Relaxed structures: F-43m BeS(110) on I-42d CuGaSe2(101)

6 cells of BeS(110) on 3 of CuGaSe2(101), with [1-14] along [1-3-1]; the film is strained by +3.9% and −0.4% in the plane and −0.7% along its normal. The learned potential PET-MAD placed the film on the substrate, for up to three pairs of terminations. DFT then relaxed up to 6 Å on each side of the interface, with the rest of the substrate held and the rest of the film rigid, and the same atoms of each slab alone.

The interface (66 Be, 30 Cu, 30 Ga, 66 S and 60 Se atoms), relaxed in r2SCAN+rVV10:
252
Lattice="8.3915 6.1885 0 -8.3915 6.1885 0 0 0 56" pbc="T T F"
Se -6.977 5.305 6.5
Se -1.382 5.305 6.5
Se 4.212 5.305 6.5
Se 1.314 2.914 7.511
Se -1.483 9.103 7.511
Se 4.111 9.103 7.511
Ga -5.987 7.027 7.688
Ga -0.393 7.027 7.688
Ga 5.201 7.027 7.688
Ga -2.809 4.657 8.285
Ga 2.785 4.657 8.285
Ga -0.012 10.845 8.285
Se -4.11 6.612 9.064
Se 1.484 6.612 9.064
Se 7.079 6.612 9.064
Cu 0.112 2.336 9.505
Cu -2.685 8.524 9.505
Cu 2.91 8.524 9.505
Se -1.396 4.105 10.202
Se 4.198 4.105 10.202
Se 1.401 10.294 10.202
Cu -5.627 5.978 10.817
Cu -0.032 5.978 10.817
Cu 5.562 5.978 10.817
Se 1.394 1.666 11.436
Se -1.404 7.855 11.436
Se 4.191 7.855 11.436
Ga -2.797 3.527 12.077
Ga 2.797 3.527 12.077
Ga 0 9.715 12.077
Se -4.217 5.39 12.7
Se 1.377 5.39 12.7
Se 6.971 5.39 12.7
Ga 0 1.065 13.324
Ga -2.797 7.253 13.324
Ga 2.797 7.253 13.324
Se -1.399 2.938 13.967
Se -4.196 9.126 13.967
Se 1.399 9.126 13.967
Cu -5.594 4.791 14.572
Cu 0 4.791 14.572
Cu 5.594 4.791 14.572
Se -6.971 6.654 15.196
Se -1.377 6.654 15.196
Se 4.217 6.654 15.196
Cu -2.797 2.329 15.819
Cu 2.797 2.329 15.819
Cu 0 8.518 15.819
Se -4.196 4.183 16.424
Se 1.399 4.183 16.424
Se -1.399 10.371 16.424
Ga -2.797 6.055 17.067
Ga 2.797 6.055 17.067
Ga 0 12.244 17.067
Se -1.42 1.73 17.691
Se -4.217 7.919 17.691
Se 1.377 7.919 17.691
Ga 0 3.593 18.314
Ga -2.797 9.782 18.314
Ga 2.797 9.782 18.314
Se -6.993 5.466 18.958
Se -1.399 5.466 18.958
Se 4.196 5.466 18.958
Cu -5.594 7.32 19.562
Cu 0 7.32 19.562
Cu 5.594 7.32 19.562
Se 1.42 2.994 20.186
Se -1.377 9.183 20.186
Se 4.217 9.183 20.186
Cu -2.797 4.858 20.81
Cu 2.797 4.858 20.81
Cu 0 11.046 20.81
Se -4.196 6.711 21.414
Se 1.399 6.711 21.414
Se 6.993 6.711 21.414
Ga 0 2.396 22.057
Ga -2.797 8.584 22.057
Ga 2.797 8.584 22.057
Se -1.42 4.259 22.681
Se 4.174 4.259 22.681
Se 1.377 10.447 22.681
Ga -5.594 6.122 23.305
Ga 0 6.122 23.305
Ga 5.594 6.122 23.305
Se 1.399 1.806 23.948
Se -1.399 7.995 23.948
Se 4.196 7.995 23.948
Cu -2.797 3.66 24.552
Cu 2.797 3.66 24.552
Cu 0 9.848 24.552
Se -4.174 5.523 25.176
Se 1.42 5.523 25.176
Se 7.014 5.523 25.176
Cu -0.029 1.203 25.728
Cu -2.741 7.344 25.831
Cu 2.849 7.37 25.88
Se -1.357 3.103 26.328
Se -4.151 9.203 26.333
Se 1.361 9.176 26.482
Ga -5.692 4.94 27.007
Ga -0.019 4.963 27.009
Ga 5.649 4.85 27.089
Se -7.248 6.647 27.621
Se 4.485 6.903 27.637
Se -1.377 6.832 27.753
Ga 2.682 2.265 28.032
Ga -2.622 2.696 28.318
Ga 0.123 8.6 28.528
Se 1.619 4.381 28.631
Se -4.212 4.395 28.91
Cu 2.684 6.424 28.932
Cu -3.18 6.551 29.177
Se -1.538 10.373 29.18
Se -4.986 7.681 30.109
Se -1.105 2.403 30.165
Cu -3.1 9.011 30.238
Cu 7.376 6.169 30.292
Se 1.548 7.857 30.349
Cu 0.769 3.72 30.709
Cu 3.123 9.563 30.75
Be -1.729 2.449 32.346
Be 0.979 6.792 32.346
S 1.805 4.766 32.375
S -1.077 6.78 32.351
S 4.584 8.855 32.417
S 1.869 10.908 32.387
S 7.46 6.645 32.532
S -3.644 9.016 32.593
Be -4.559 4.516 32.828
Be -7.326 6.544 32.796
Be 3.779 4.569 32.85
Be -1.711 8.617 32.883
S -0.978 3.672 34.023
S 1.866 1.677 34.123
Be 1.108 3.727 34.084
Be -1.617 5.739 34.064
Be -4.429 7.824 34.144
S 1.811 7.816 34.069
Be 3.901 7.853 34.115
Be 1.21 9.858 34.113
Be 6.751 5.692 34.201
S -3.728 5.801 34.152
S 4.635 5.828 34.175
S -0.879 9.891 34.206
Be -1.641 2.679 35.8
S 1.828 4.734 35.828
S -0.952 6.774 35.833
Be 1.15 6.793 35.818
S 4.635 8.871 35.838
S 1.86 10.93 35.842
Be -4.432 4.728 35.865
Be 3.934 4.725 35.869
Be -7.231 6.791 35.853
S 7.443 6.807 35.86
Be -1.627 8.816 35.881
S -3.744 8.865 35.867
S 1.847 1.646 37.546
S -0.95 3.709 37.546
Be 1.158 3.695 37.546
S -3.747 5.772 37.546
Be -1.639 5.757 37.546
S 4.645 5.772 37.546
Be 6.752 5.757 37.546
Be -4.437 7.82 37.546
S 1.847 7.835 37.546
Be 3.955 7.82 37.546
S -0.95 9.897 37.546
Be 1.158 9.883 37.546
Be -1.639 2.663 39.254
Be -4.437 4.726 39.254
S 1.848 4.74 39.254
Be 3.955 4.726 39.254
Be -7.234 6.789 39.254
S -0.95 6.803 39.254
Be 1.158 6.789 39.254
S 7.442 6.803 39.254
S -3.747 8.866 39.254
Be -1.639 8.852 39.254
S 4.645 8.866 39.254
S 1.848 10.929 39.254
S 1.847 1.646 40.962
S -0.95 3.709 40.962
Be 1.158 3.695 40.962
S -3.747 5.772 40.962
Be -1.639 5.757 40.962
S 4.645 5.772 40.962
Be 6.752 5.757 40.962
Be -4.437 7.82 40.962
S 1.847 7.835 40.962
Be 3.955 7.82 40.962
S -0.95 9.897 40.962
Be 1.158 9.883 40.962
Be -1.639 2.663 42.671
Be -4.437 4.726 42.671
S 1.848 4.74 42.671
Be 3.955 4.726 42.671
Be -7.234 6.789 42.671
S -0.95 6.803 42.671
Be 1.158 6.789 42.671
S 7.442 6.803 42.671
S -3.747 8.866 42.671
Be -1.639 8.852 42.671
S 4.645 8.866 42.671
S 1.848 10.929 42.671
S 1.847 1.646 44.379
S -0.95 3.709 44.379
Be 1.158 3.695 44.379
S -3.747 5.772 44.379
Be -1.639 5.757 44.379
S 4.645 5.772 44.379
Be 6.752 5.757 44.379
Be -4.437 7.82 44.379
S 1.847 7.835 44.379
Be 3.955 7.82 44.379
S -0.95 9.897 44.379
Be 1.158 9.883 44.379
Be -1.642 2.659 46.06
Be -4.439 4.722 46.06
S 1.842 4.736 46.085
Be 3.952 4.722 46.06
Be -7.236 6.785 46.06
S -0.955 6.798 46.085
Be 1.155 6.785 46.06
S 7.437 6.798 46.085
Be -1.642 8.848 46.06
S -3.752 8.861 46.085
S 4.64 8.861 46.085
S 1.842 10.924 46.085
S 1.849 1.65 47.781
S -0.948 3.713 47.781
Be 1.155 3.695 47.826
S -3.745 5.775 47.781
Be -1.642 5.758 47.826
S 4.646 5.775 47.781
Be 6.749 5.758 47.826
Be -4.439 7.821 47.826
S 1.849 7.838 47.781
Be 3.952 7.821 47.826
S -0.948 9.901 47.781
Be 1.155 9.884 47.826
Be -1.836 2.378 49.062
Be -4.633 4.441 49.062
Be 3.758 4.441 49.062
Be -7.431 6.504 49.062
Be 0.961 6.504 49.062
Be -1.836 8.567 49.062
S 1.811 4.713 49.543
S -0.986 6.776 49.543
S 7.405 6.776 49.543
S -3.783 8.838 49.543
S 4.608 8.838 49.543
S 1.811 10.901 49.543

The strained slab of F-43m BeS(110) alone (66 Be and 66 S atoms), relaxed in r2SCAN+rVV10:
132
Lattice="8.3915 6.1885 0 -8.3915 6.1885 0 0 0 30.24" pbc="T T F"
S 1.829 4.708 6.531
S -0.968 6.771 6.532
S 7.424 6.771 6.531
S -3.766 8.834 6.532
S 4.626 8.834 6.532
S 1.829 10.897 6.531
Be -1.812 2.382 6.99
Be -4.61 4.445 6.99
Be 3.782 4.445 6.99
Be -7.407 6.508 6.989
Be 0.985 6.508 6.99
Be -1.813 8.571 6.99
Be 1.163 3.688 8.239
Be -1.633 5.751 8.239
Be 6.758 5.751 8.239
Be -4.43 7.813 8.239
Be 3.961 7.814 8.239
Be 1.164 9.877 8.239
S 1.858 1.641 8.291
S -0.941 3.703 8.292
S -3.737 5.766 8.291
S 4.654 5.766 8.291
S 1.857 7.829 8.292
S -0.94 9.892 8.292
Be -1.632 2.651 10.017
Be -4.43 4.714 10.017
S 1.851 4.721 9.996
Be 3.962 4.714 10.016
Be -7.226 6.777 10.016
S -0.946 6.785 9.997
Be 1.165 6.777 10.017
S 7.446 6.784 9.997
S -3.743 8.848 9.997
Be -1.633 8.839 10.017
S 4.648 8.848 9.997
S 1.851 10.91 9.997
S 1.856 1.637 11.704
S -0.941 3.7 11.704
Be 1.167 3.686 11.704
Be -1.631 5.748 11.704
Be 6.761 5.748 11.704
S -3.738 5.763 11.704
S 4.654 5.763 11.704
Be -4.428 7.811 11.704
S 1.856 7.826 11.704
Be 3.964 7.811 11.704
S -0.941 9.888 11.704
Be 1.167 9.874 11.704
Be -1.63 2.654 13.412
Be -4.428 4.717 13.412
S 1.856 4.731 13.412
Be 3.964 4.717 13.412
Be -7.225 6.78 13.412
S -0.941 6.794 13.412
Be 1.167 6.78 13.412
S 7.451 6.794 13.412
Be -1.631 8.843 13.412
S -3.738 8.857 13.412
S 4.654 8.857 13.412
S 1.856 10.92 13.412
S 1.856 1.637 15.12
S -0.941 3.7 15.12
Be 1.167 3.686 15.12
Be -1.631 5.748 15.12
Be 6.761 5.748 15.12
S -3.738 5.763 15.12
S 4.654 5.763 15.12
Be -4.428 7.811 15.12
S 1.856 7.826 15.12
Be 3.964 7.811 15.12
S -0.941 9.888 15.12
Be 1.167 9.874 15.12
Be -1.63 2.654 16.828
Be -4.428 4.717 16.828
S 1.856 4.731 16.828
Be 3.964 4.717 16.828
Be -7.225 6.78 16.828
S -0.941 6.794 16.828
Be 1.167 6.78 16.828
S 7.451 6.794 16.828
Be -1.631 8.843 16.828
S -3.738 8.857 16.828
S 4.654 8.857 16.828
S 1.856 10.92 16.828
S 1.856 1.637 18.536
S -0.941 3.7 18.536
Be 1.167 3.686 18.536
Be -1.631 5.748 18.536
Be 6.761 5.748 18.536
S -3.738 5.763 18.536
S 4.654 5.763 18.536
Be -4.428 7.811 18.536
S 1.856 7.826 18.536
Be 3.964 7.811 18.536
S -0.941 9.888 18.536
Be 1.167 9.874 18.536
Be -1.633 2.65 20.217
Be -4.43 4.713 20.217
S 1.851 4.727 20.243
Be 3.961 4.713 20.217
Be -7.228 6.776 20.217
S -0.946 6.79 20.243
Be 1.164 6.776 20.217
S 7.446 6.79 20.243
Be -1.633 8.839 20.217
S -3.743 8.852 20.243
S 4.648 8.852 20.243
S 1.851 10.915 20.243
S 1.858 1.641 21.939
S -0.939 3.704 21.939
S -3.736 5.766 21.939
S 4.655 5.766 21.939
S 1.858 7.829 21.939
S -0.939 9.892 21.939
Be 1.164 3.687 21.983
Be -1.634 5.749 21.983
Be 6.758 5.749 21.983
Be -4.431 7.812 21.983
Be 3.961 7.812 21.983
Be 1.164 9.875 21.983
Be -1.827 2.369 23.22
Be -4.625 4.432 23.22
Be 3.767 4.432 23.22
Be -7.422 6.495 23.22
Be 0.97 6.495 23.22
Be -1.827 8.558 23.22
S 1.82 4.704 23.7
S -0.977 6.766 23.7
S 7.414 6.766 23.7
S -3.775 8.829 23.7
S 4.617 8.829 23.7
S 1.82 10.892 23.7

The interface (66 Be, 30 Cu, 30 Ga, 66 S and 60 Se atoms), relaxed in r2SCAN+rVV10:
252
Lattice="8.3915 6.1885 0 -8.3915 6.1885 0 0 0 57.6" pbc="T T F"
Se -1.78 1.667 6.793
Se -4.577 7.855 6.793
Se 1.018 7.855 6.793
Cu -0.081 0.382 7.484
Cu -2.878 6.571 7.484
Cu 2.717 6.571 7.484
Cu -0.322 2.949 8.079
Cu -3.119 9.137 8.079
Cu 2.475 9.137 8.079
Se -6.889 5.226 8.376
Se -1.294 5.226 8.376
Se 4.3 5.226 8.376
Ga -5.51 7.199 8.885
Ga 0.085 7.199 8.885
Ga 5.679 7.199 8.885
Se 1.42 2.841 9.63
Se -1.377 9.029 9.63
Se 4.217 9.029 9.63
Ga -2.793 4.752 10.226
Ga 2.802 4.752 10.226
Ga 0.004 10.941 10.226
Se -4.199 6.607 10.865
Se 1.395 6.607 10.865
Se 6.989 6.607 10.865
Cu -0.005 2.265 11.468
Cu -2.803 8.454 11.468
Cu 2.792 8.454 11.468
Se -1.377 4.126 12.092
Se 4.217 4.126 12.092
Se 1.42 10.314 12.092
Cu -5.594 5.989 12.716
Cu 0 5.989 12.716
Cu 5.594 5.989 12.716
Se 1.399 1.654 13.32
Se -1.399 7.842 13.32
Se 4.196 7.842 13.32
Ga -2.797 3.527 13.963
Ga 2.797 3.527 13.963
Ga 0 9.715 13.963
Se -4.217 5.39 14.587
Se 1.377 5.39 14.587
Se 6.971 5.39 14.587
Ga 0 1.065 15.211
Ga -2.797 7.253 15.211
Ga 2.797 7.253 15.211
Se -1.399 2.938 15.854
Se -4.196 9.126 15.854
Se 1.399 9.126 15.854
Cu -5.594 4.791 16.458
Cu 0 4.791 16.458
Cu 5.594 4.791 16.458
Se -6.971 6.654 17.082
Se -1.377 6.654 17.082
Se 4.217 6.654 17.082
Cu -2.797 2.329 17.706
Cu 2.797 2.329 17.706
Cu 0 8.518 17.706
Se -4.196 4.183 18.311
Se 1.399 4.183 18.311
Se -1.399 10.371 18.311
Ga -2.797 6.055 18.954
Ga 2.797 6.055 18.954
Ga 0 12.244 18.954
Se -1.42 1.73 19.577
Se -4.217 7.919 19.577
Se 1.377 7.919 19.577
Ga 0 3.593 20.201
Ga -2.797 9.782 20.201
Ga 2.797 9.782 20.201
Se -6.993 5.466 20.844
Se -1.399 5.466 20.844
Se 4.196 5.466 20.844
Cu -5.594 7.32 21.449
Cu 0 7.32 21.449
Cu 5.594 7.32 21.449
Se 1.42 2.994 22.072
Se -1.377 9.183 22.072
Se 4.217 9.183 22.072
Cu -2.797 4.858 22.696
Cu 2.797 4.858 22.696
Cu 0 11.046 22.696
Se -4.196 6.711 23.301
Se 1.399 6.711 23.301
Se 6.993 6.711 23.301
Ga 0 2.396 23.944
Ga -2.797 8.584 23.944
Ga 2.797 8.584 23.944
Se -1.42 4.259 24.568
Se 4.174 4.259 24.568
Se 1.377 10.447 24.568
Ga -5.594 6.122 25.191
Ga 0 6.122 25.191
Ga 5.594 6.122 25.191
Se 1.402 1.802 25.837
Se -1.407 7.976 25.842
Se 4.203 7.987 25.84
Cu -0.021 9.844 26.438
Cu -2.796 3.664 26.464
Cu 2.804 3.658 26.468
Se 7.009 5.534 27.049
Se -4.182 5.54 27.055
Se 1.414 5.527 27.067
Cu 0.089 1.128 27.745
Cu -2.68 7.299 27.784
Cu 2.928 7.284 27.769
Se -1.304 3.042 28.23
Se -4.082 9.216 28.22
Se 1.5 9.193 28.16
Ga -5.638 4.984 28.922
Ga 0.02 4.99 28.996
Ga 5.619 4.994 28.975
Ga -3.195 2.617 29.577
Ga 2.431 2.6 29.583
Ga -0.347 8.789 29.561
Se -7.09 6.733 29.72
Se -1.459 6.726 29.767
Se 4.131 6.718 29.759
Se -4.236 4.348 30.711
Se -1.312 10.534 30.718
Se 1.473 4.348 30.761
S -0.212 2.351 33.645
S -5.781 6.499 33.642
S -2.954 4.443 33.732
S 5.369 4.446 33.695
S 2.598 6.522 33.664
S -0.205 8.56 33.651
Be 0.645 0.554 34.089
Be -2.144 2.625 34.148
Be -4.936 4.688 34.085
Be 3.415 4.71 34.118
Be 0.642 6.76 34.113
Be -2.164 8.827 34.108
Be 0.461 3.385 35.358
S 2.561 3.377 35.417
S -0.212 5.443 35.429
Be -2.311 5.468 35.413
Be 6.056 5.46 35.388
Be -5.126 7.518 35.362
S -3.02 7.511 35.426
Be 3.261 7.53 35.375
S 5.364 7.502 35.438
Be 0.471 9.584 35.364
S 2.576 9.577 35.413
S -0.225 11.627 35.415
S -0.219 2.363 37.126
Be -5.126 4.437 37.147
S -3.015 4.428 37.146
Be 3.263 4.433 37.147
S 5.374 4.425 37.138
Be -7.922 6.495 37.144
S -5.811 6.49 37.125
S 2.582 6.491 37.132
S -0.215 8.553 37.126
Be -2.328 2.373 37.156
Be 0.475 6.497 37.152
Be -2.328 8.564 37.151
Be 0.467 3.401 38.84
S 2.574 3.387 38.84
S -0.223 5.45 38.84
Be -2.33 5.464 38.84
Be 6.061 5.464 38.84
Be -5.127 7.527 38.84
S -3.02 7.513 38.84
Be 3.264 7.527 38.84
S 5.371 7.513 38.84
Be 0.467 9.59 38.84
S 2.574 9.575 38.84
S -0.223 11.638 38.84
Be -2.33 2.37 40.548
S -0.223 2.355 40.548
Be -5.127 4.433 40.548
S -3.02 4.418 40.548
Be 3.264 4.433 40.548
S 5.371 4.418 40.548
Be -7.925 6.495 40.548
S -5.817 6.481 40.548
Be 0.467 6.495 40.548
S 2.574 6.481 40.548
S -0.223 8.544 40.548
Be -2.33 8.558 40.548
Be 0.467 3.401 42.256
S 2.574 3.387 42.256
S -0.223 5.45 42.256
Be -2.33 5.464 42.256
Be 6.061 5.464 42.256
Be -5.127 7.527 42.256
S -3.02 7.513 42.256
Be 3.264 7.527 42.256
S 5.371 7.513 42.256
Be 0.467 9.59 42.256
S 2.574 9.575 42.256
S -0.223 11.638 42.256
Be -2.33 2.37 43.964
S -0.223 2.355 43.964
Be -5.127 4.433 43.964
S -3.02 4.418 43.964
Be 3.264 4.433 43.964
S 5.371 4.418 43.964
Be -7.925 6.495 43.964
S -5.817 6.481 43.964
Be 0.467 6.495 43.964
S 2.574 6.481 43.964
S -0.223 8.544 43.964
Be -2.33 8.558 43.964
Be 0.467 3.401 45.672
S 2.574 3.387 45.672
S -0.223 5.45 45.672
Be -2.33 5.464 45.672
Be 6.061 5.464 45.672
Be -5.127 7.527 45.672
S -3.02 7.513 45.672
Be 3.264 7.527 45.672
S 5.371 7.513 45.672
Be 0.467 9.59 45.672
S 2.574 9.575 45.672
S -0.223 11.638 45.672
Be -2.328 2.374 47.353
S -0.218 2.36 47.379
Be -5.125 4.437 47.353
S -3.015 4.423 47.379
Be 3.267 4.437 47.353
S 5.377 4.423 47.379
Be -7.922 6.499 47.353
S -5.812 6.486 47.379
Be 0.47 6.499 47.353
S 2.58 6.486 47.379
S -0.218 8.549 47.379
Be -2.328 8.562 47.353
Be 0.47 3.4 49.119
S 2.573 3.383 49.075
S -0.224 5.446 49.075
Be -2.327 5.463 49.119
Be 6.064 5.463 49.119
Be -5.125 7.526 49.119
S -3.021 7.509 49.075
Be 3.267 7.526 49.119
S 5.37 7.509 49.075
Be 0.47 9.589 49.119
S 2.573 9.572 49.075
S -0.224 11.634 49.075
Be 0.664 0.592 50.356
Be -2.133 2.655 50.356
Be -4.931 4.718 50.356
Be 3.461 4.718 50.356
Be 0.664 6.78 50.356
Be -2.133 8.843 50.356
S -0.186 2.383 50.836
S -2.983 4.446 50.836
S 5.408 4.446 50.836
S -5.781 6.509 50.836
S 2.611 6.509 50.836
S -0.186 8.572 50.836
